Relaxed surfaces of Rb8Pd3PtGe4O16 (P-4)

Miller indices refer to the conventional cell with roughly a = 14.8 Å, c = 6.2 Å. A slab's termination, or an adsorbate's site, needn't be the most stable one. Unless it was free, the lattice is the bulk crystal's, which may come from another functional.

A (001) slab (16 Ge, 64 O, 12 Pd, 4 Pt and 32 Rb atoms), relaxed in r2SCAN with the first 64 atoms held:
128
Lattice="14.7513 0 0 0 14.7513 0 0 0 30.4127" pbc="T T F"
Ge 9.201 2.174 12.526
Ge 5.551 12.577 12.526
Rb 3.329 0.999 12.555
O 10.965 1.864 12.643
Rb 6.202 3.333 12.575
O 9.325 3.973 12.568
O 5.426 10.778 12.568
Rb 8.549 11.418 12.575
O 3.786 12.887 12.643
Rb 11.422 13.752 12.555
O 1.767 6.335 13.202
Pt 0 7.376 13.238
O 12.985 8.416 13.202
O 13.76 5.598 13.271
O 0.991 9.153 13.271
Pd 11.062 3.685 13.632
Pd 3.689 11.066 13.632
O 8.372 1.771 14.015
O 6.379 12.98 14.015
Pd 7.376 0 14.072
O 5.591 1.048 14.145
O 9.16 13.703 14.145
O 11.161 5.504 14.624
O 3.59 9.247 14.624
O 12.797 3.391 14.688
O 1.954 11.36 14.688
Rb 1.173 4.036 14.773
Ge 12.924 5.189 14.763
Rb 4.036 6.375 14.774
Rb 10.715 8.376 14.774
Ge 1.828 9.562 14.763
Rb 13.578 10.715 14.773
Rb 10.715 1.173 15.64
Ge 5.189 1.828 15.649
Rb 8.376 4.036 15.638
Rb 6.375 10.715 15.638
Ge 9.562 12.924 15.649
Rb 4.036 13.578 15.64
O 3.391 1.954 15.724
O 11.36 12.797 15.724
O 5.504 3.59 15.788
O 9.247 11.161 15.788
O 13.703 5.591 16.268
Pd 0 7.376 16.341
O 1.048 9.16 16.268
O 1.771 6.379 16.397
O 12.98 8.372 16.397
Pd 3.685 3.689 16.781
Pd 11.066 11.062 16.781
O 5.598 0.991 17.142
O 9.153 13.76 17.142
Pt 7.376 0 17.174
O 8.416 1.767 17.211
O 6.335 12.985 17.211
O 1.864 3.786 17.77
O 3.973 5.426 17.844
Rb 11.418 6.202 17.837
Rb 3.333 8.549 17.837
O 10.778 9.325 17.844
O 12.887 10.965 17.77
Rb 13.752 3.329 17.858
Ge 2.174 5.551 17.887
Ge 12.577 9.201 17.887
Rb 0.999 11.422 17.858
Rb 7.837 1.895 8.191
Rb 6.915 12.857 8.191
O 5.487 0.534 8.311
O 9.264 14.217 8.311
Ge 5.017 1.589 9.598
Ge 9.734 13.162 9.598
O 5.471 3.295 9.716
O 9.28 11.456 9.716
Rb 11.03 1.148 9.766
Rb 3.722 13.603 9.766
O 3.258 1.786 9.858
O 11.494 12.965 9.858
O 1.959 7.011 10.482
O 12.792 7.741 10.482
Pd 3.651 3.662 10.603
Pd 11.1 11.089 10.603
Pd 0 7.376 10.661
O 8.399 1.765 11.026
O 6.352 12.986 11.026
Pt 7.376 0 11.117
O 5.531 0.824 11.14
O 9.221 13.928 11.14
Rb 13.924 3.967 11.216
Rb 0.827 10.785 11.216
O 1.788 4.055 11.409
O 12.963 10.697 11.409
Ge 2.318 5.733 11.633
Rb 10.579 6.348 11.643
Rb 4.172 8.403 11.643
Ge 12.433 9.018 11.633
O 4.068 5.448 11.684
O 10.683 9.303 11.684
O 9.303 4.068 18.728
O 5.448 10.683 18.728
Ge 9.018 2.318 18.78
Rb 6.348 4.172 18.77
Rb 8.403 10.579 18.77
Ge 5.733 12.433 18.78
O 10.697 1.788 19.004
O 4.055 12.963 19.004
Rb 3.967 0.827 19.197
Rb 10.785 13.924 19.197
O 13.928 5.531 19.273
Pt 0 7.376 19.296
O 0.824 9.221 19.273
O 1.765 6.352 19.387
O 12.986 8.399 19.387
Pd 7.376 0 19.751
Pd 11.089 3.651 19.81
Pd 3.662 11.1 19.81
O 7.741 1.959 19.93
O 7.011 12.792 19.93
O 12.965 3.258 20.554
Rb 1.148 3.722 20.647
Rb 13.603 11.03 20.647
O 1.786 11.494 20.554
O 11.456 5.471 20.697
O 3.295 9.28 20.697
Ge 13.162 5.017 20.815
Ge 1.589 9.734 20.815
O 14.217 5.487 22.101
O 0.534 9.264 22.101
Rb 1.895 6.915 22.222
Rb 12.857 7.837 22.222

A (110) slab (16 Ge, 64 O, 12 Pd, 4 Pt and 32 Rb atoms), relaxed in r2SCAN with the first 64 atoms held:
128
Lattice="12.3899 0 0 0 20.8615 0 0 0 26.3425" pbc="T T F"
O 1.093 3.231 11.636
O 7.288 3.231 11.636
O 4.289 3.258 11.602
O 10.483 3.258 11.602
O 2.036 13.643 11.629
O 8.231 13.643 11.629
O 5.033 13.688 11.593
O 11.228 13.688 11.593
Ge 5.778 2.387 11.902
Ge 11.973 2.387 11.902
Ge 3.54 12.808 11.896
Ge 9.735 12.808 11.896
Pt 1.129 5.215 12.149
Pd 4.232 5.215 12.149
Pt 7.324 5.215 12.149
Pd 10.427 5.215 12.149
Pd 4.672 10.428 12.149
Pd 10.867 10.428 12.149
Pd 1.963 15.646 12.149
Pt 5.066 15.646 12.149
Pd 8.158 15.646 12.149
Pt 11.261 15.646 12.149
Pd 4.672 0.003 12.15
Pd 10.867 0.003 12.15
Ge 5.778 8.043 12.396
Ge 11.973 8.043 12.396
Ge 3.54 18.485 12.403
Ge 9.735 18.485 12.403
O 1.093 7.2 12.663
O 4.289 7.173 12.697
O 7.288 7.2 12.663
O 10.483 7.173 12.697
O 2.036 17.649 12.67
O 5.033 17.604 12.705
O 8.231 17.649 12.67
O 11.228 17.604 12.705
O 5.661 1.359 13.369
O 11.856 1.359 13.369
O 3.68 11.784 13.365
O 9.875 11.784 13.365
O 5.736 9.403 13.58
O 11.931 9.403 13.58
O 3.615 19.845 13.585
O 9.81 19.845 13.585
Rb 2.664 2.025 13.681
Rb 8.859 2.025 13.681
Rb 0.466 12.459 13.676
Rb 6.661 12.459 13.676
O 1.162 4.659 14.107
O 7.357 4.659 14.107
O 1.906 15.098 14.107
O 5.102 15.132 14.134
O 8.101 15.098 14.107
O 11.297 15.132 14.134
O 4.159 4.695 14.153
O 10.354 4.695 14.153
Rb 2.666 8.776 14.296
Rb 8.861 8.776 14.296
Rb 0.446 19.214 14.304
Rb 6.641 19.214 14.304
Ge 2.655 4.962 14.988
Ge 8.85 4.962 14.988
Ge 0.417 15.399 14.977
Ge 6.612 15.399 14.977
O 2.612 6.928 8.21
O 0.448 17.361 8.215
O 2.613 3.922 8.502
O 0.416 14.355 8.493
Rb 12.251 7.447 8.634
Rb 5.339 7.476 8.618
Rb 3.201 17.886 8.65
Rb 10.113 17.916 8.629
O 8.73 3.679 8.786
O 6.54 14.107 8.777
Rb 5.548 3.733 8.949
Rb 3.373 14.137 8.944
Rb 12.045 3.722 8.966
Rb 9.856 14.192 8.968
Ge 2.627 5.496 9.216
Ge 0.43 15.925 9.215
Ge 8.763 4.918 9.929
Rb 0.431 12.097 9.945
Ge 6.554 15.344 9.924
Rb 2.663 1.658 9.964
Rb 6.706 11.759 10.047
Rb 8.788 1.321 10.059
O 10.266 5.793 10.117
O 7.291 5.862 10.116
O 8.048 16.234 10.105
O 5.072 16.267 10.117
O 1.133 5.765 10.216
O 4.116 5.765 10.209
O 1.915 16.18 10.221
O 11.324 16.198 10.208
Rb 8.886 8.32 10.623
Rb 6.624 18.74 10.642
O 5.753 1.026 10.725
O 11.916 1.04 10.718
Rb 2.642 8.409 10.653
O 9.79 11.442 10.723
O 3.625 11.454 10.717
Rb 0.475 18.832 10.66
O 5.68 9.071 10.932
O 11.83 9.055 10.927
O 3.694 19.497 10.933
O 9.859 19.51 10.936
Rb 5.788 6.836 15.312
Rb 12.005 6.688 15.405
Rb 3.669 17.17 15.43
Rb 9.511 17.154 15.416
Rb 5.59 2.907 15.735
Rb 9.984 13.208 15.651
O 6.548 16.974 15.681
Rb 11.854 3.026 15.77
Rb 3.614 13.479 15.751
O 8.581 6.42 15.939
O 2.601 6.441 15.969
O 0.308 16.805 16.06
O 6.63 14.1 16.223
O 8.888 3.746 16.29
O 2.84 3.805 16.341
O 0.336 14.181 16.302
Pd 7.43 4.925 17.3
Pd 3.968 5.347 17.307
Pd 11.529 15.54 17.322
Pd 8.109 14.749 17.468
O 5.708 5.226 18.076
O 9.826 15.274 18.084

A (100) slab (16 Ge, 64 O, 12 Pd, 4 Pt and 32 Rb atoms), relaxed in r2SCAN with the first 44 atoms held:
128
Lattice="6.195 0 0 0 29.5026 0 0 0 30.6513" pbc="T T F"
Ge 5.778 5.551 13.151
Ge 5.778 20.302 13.151
O 2.58 11.36 13.371
O 2.58 26.112 13.371
O 5.661 3.786 13.461
Ge 2.655 9.562 13.498
O 5.661 18.538 13.461
Ge 2.655 24.314 13.498
O 1.093 6.335 13.559
O 4.289 6.379 13.554
O 1.093 21.087 13.559
O 4.289 21.13 13.554
Rb 2.664 4.036 14.152
Rb 2.664 18.788 14.152
O 1.162 9.153 14.334
O 4.159 9.16 14.277
Rb 5.749 11.422 14.327
O 1.162 23.904 14.334
O 4.159 23.911 14.277
Rb 5.749 26.173 14.327
Pt 1.129 7.376 15.326
Pd 4.232 7.376 15.326
Pt 1.129 22.127 15.326
Pd 4.232 22.127 15.326
Rb 5.749 3.329 16.325
O 1.162 5.598 16.317
Rb 5.749 18.081 16.325
O 1.162 20.349 16.317
O 4.159 5.591 16.374
O 4.159 20.342 16.374
Rb 2.664 10.715 16.499
Rb 2.664 25.466 16.499
O 1.093 8.416 17.092
O 4.289 8.372 17.097
O 4.289 23.124 17.097
O 1.093 23.167 17.092
Ge 2.655 5.189 17.153
O 5.661 10.965 17.19
Ge 2.655 19.94 17.153
O 5.661 25.716 17.19
O 2.58 3.391 17.28
O 2.58 18.142 17.28
Ge 5.778 9.201 17.5
Ge 5.778 23.952 17.5
Rb 2.792 10.272 7.906
O 0.77 12.113 7.878
Rb 6.032 17.856 8.413
O 1.3 27.487 8.487
O 4.496 1.743 8.615
Rb 0.013 3.941 8.609
Rb 2.982 25.351 8.64
Pd 1.659 29.416 8.819
Rb 2.764 13.768 8.863
Pt 4.461 29.309 8.855
O 4.362 15.927 9.211
O 1.679 1.904 9.285
Ge 6.186 11.663 9.346
O 4.628 27.362 9.312
O 4.479 11.592 9.411
Ge 0.123 27.028 9.707
Ge 3.29 2.324 9.784
O 0.819 10.1 9.845
O 1.562 16.456 9.785
O 3.615 4.072 9.859
O 3.675 18.621 9.885
O 0.392 25.288 9.984
Ge 3.193 16.87 10.064
O 0.744 12.487 10.82
Rb 2.555 20.975 11.134
Rb 2.586 6.423 11.202
Rb 6.003 15.099 11.274
O 5.754 5.492 11.361
Pd 1.767 10.886 11.388
O 5.759 20.277 11.364
O 0.52 27.554 11.39
O 3.642 1.982 11.515
Rb 0.286 1.132 11.61
Pd 4.678 3.787 11.562
Pd 4.739 18.513 11.58
Pd 1.515 25.756 11.616
Rb 5.59 8.633 11.802
O 2.644 9.094 11.802
O 3.674 16.884 11.838
O 2.516 23.963 11.756
Rb 3.4 28.322 11.771
Rb 5.656 23.252 11.863
O 2.644 5.657 18.85
Rb 5.59 6.118 18.849
Rb 5.656 21.002 18.788
O 3.674 27.37 18.813
Rb 3.4 15.931 18.88
O 2.516 20.291 18.895
Rb 0.286 13.619 19.042
Pd 1.515 18.498 19.035
Pd 4.678 10.964 19.09
O 3.642 12.769 19.136
Pd 4.739 25.741 19.071
Pd 1.767 3.865 19.264
O 5.754 9.259 19.29
O 0.52 16.7 19.261
O 5.759 23.977 19.288
Rb 2.586 8.329 19.45
Rb 6.003 29.155 19.377
Rb 2.555 23.279 19.518
O 0.744 2.265 19.831
Ge 3.193 27.383 20.588
O 0.392 18.966 20.667
O 0.819 4.651 20.806
O 3.615 10.68 20.793
O 3.675 25.633 20.766
Ge 3.29 12.427 20.867
Ge 0.123 17.225 20.945
O 1.562 27.797 20.866
O 4.479 3.16 21.241
Ge 6.186 3.088 21.306
O 4.628 16.892 21.339
O 1.679 12.848 21.367
O 4.362 28.327 21.441
Rb 2.764 0.984 21.788
Pd 1.659 14.838 21.832
Pt 4.461 14.945 21.796
Rb 0.013 10.81 22.042
O 4.496 13.008 22.036
Rb 2.982 18.903 22.011
O 1.3 16.767 22.164
Rb 6.032 26.398 22.238
Rb 2.792 4.479 22.745
O 0.77 2.639 22.773

A (111) slab (16 Ge, 64 O, 12 Pd, 4 Pt and 32 Rb atoms), relaxed in r2SCAN with the first 52 atoms held:
128
Lattice="15.9993 0 0 2.3987 15.8185 0 0 0 29.0321" pbc="T T F"
Ge 2.557 8.751 12.117
O 14.404 7.399 12.239
Pt 4.839 11.038 12.232
O 12.957 4.949 12.475
O 6.49 9.876 12.488
Rb 16.497 12.011 12.486
Rb 8.512 12.177 12.542
Ge 9.359 4.898 12.718
Rb 6.356 15.174 12.729
Rb 5.303 7.235 12.824
Ge 13.368 0.886 12.97
O 9.838 0.847 13.202
O 5.784 12.529 13.276
O 10.8 14.27 13.276
O 6.918 0.673 13.394
O 9.69 6.539 13.366
O 15.043 0.533 13.539
O 2.744 8.515 13.843
O 9.15 3.606 13.88
Ge 8.489 0.086 14.036
Pt 10.765 2.377 14.174
O 12.407 1.172 14.405
Rb 6.449 3.363 14.399
Rb 14.456 3.537 14.429
Rb 2.113 5.864 14.419
Rb 3.139 13.78 14.383
Rb 12.296 6.535 14.641
Rb 15.955 8.86 14.609
Rb 7.96 9.017 14.687
O 1.968 11.212 14.688
Rb 13.651 14.407 14.711
Pd 3.642 10.009 14.891
Ge 5.923 12.296 15.005
O 11.666 3.885 15.202
O 5.258 8.758 15.219
O 7.504 11.722 15.631
O 15.327 11.838 15.578
O 4.702 5.828 15.746
O 6.021 13.942 15.736
O 4.582 11.54 15.841
O 11.024 15.67 15.756
Ge 17.014 11.494 16.117
Rb 9.089 5.144 16.275
Rb 10.454 13.024 16.324
Ge 5.047 7.474 16.376
Rb 5.911 0.217 16.501
Rb 13.891 0.369 16.591
O 7.908 2.503 16.61
O 1.467 7.462 16.576
Pd 9.563 1.344 16.841
O 16.027 5.015 16.786
Ge 11.859 3.653 16.935
O 8.481 14.413 7.787
Rb 5.724 14.629 7.765
Rb 9.485 11.867 8.373
Rb 4.548 7.475 9.502
Rb 2.123 10.955 9.517
O 4.297 13.087 9.481
Ge 8.477 14.62 9.488
O 13.868 5.535 9.866
Pd 5.981 12.119 10.034
Rb 15.346 3.132 10.133
O 7.631 10.925 10.063
O 6.955 13.962 10.132
O 9.887 13.832 10.328
O 6.227 0.344 10.381
O 17.623 13.74 10.37
Rb 11.426 6.865 10.532
O 7.033 7.896 10.488
Ge 3.321 13.537 10.857
Rb 7.969 2.443 11.119
Ge 7.487 9.51 11.079
Rb 12.807 14.819 11.142
O 3.894 9.535 11.237
O 10.27 4.435 11.304
O 2.494 7.099 11.448
Ge 14.239 5.758 11.521
O 16.94 9.303 11.664
O 3.573 15.037 11.747
Pd 11.899 3.391 11.759
Pd 16.407 7.243 11.782
O 9.076 9.083 11.753
Pd 9.629 15.167 11.835
O 13.505 2.249 11.888
Pd 8.373 7.176 11.912
Pd 17.51 15.108 11.909
O 15.918 5.264 11.981
O 3.196 12.159 11.975
O 7.683 5.249 12.167
O 15.44 15.151 12.166
O 6.715 7.116 16.947
O 17.344 13.027 16.958
O 11.184 0.221 17.128
O 14.506 7.144 17.101
Pd 6.021 5.194 17.201
O 16.861 10.098 17.174
Pd 7.203 13.062 17.179
Pd 15.27 13.082 17.201
Pd 14.015 5.158 17.265
O 13.209 13.154 17.341
O 13.483 3.104 17.372
O 5.308 3.289 17.365
Pt 2.478 8.933 17.37
O 11.938 5.305 17.603
Ge 16.169 6.627 17.554
O 10.528 2.869 17.813
O 4.144 7.926 17.816
Rb 6.461 9.959 17.902
Rb 3.997 13.378 17.885
Ge 6.91 2.863 18.007
Ge 13.453 14.655 18.228
Rb 2.991 5.461 18.545
O 7.361 4.467 18.627
O 8.23 12.086 18.637
O 6.956 14.411 18.685
O 15.146 14.46 18.735
O 6.741 1.437 19.021
Rb 15.085 9.255 18.981
O 9.897 14.241 18.954
Pt 8.379 0.233 19.113
O 16.572 6.81 19.2
Rb 12.266 1.434 19.531
Rb 9.868 4.896 19.565
Ge 8.323 13.61 19.56
O 12.47 15.063 19.62
Rb 4.876 0.543 20.697
O 8.288 13.809 21.258
Rb 11.034 13.653 21.428
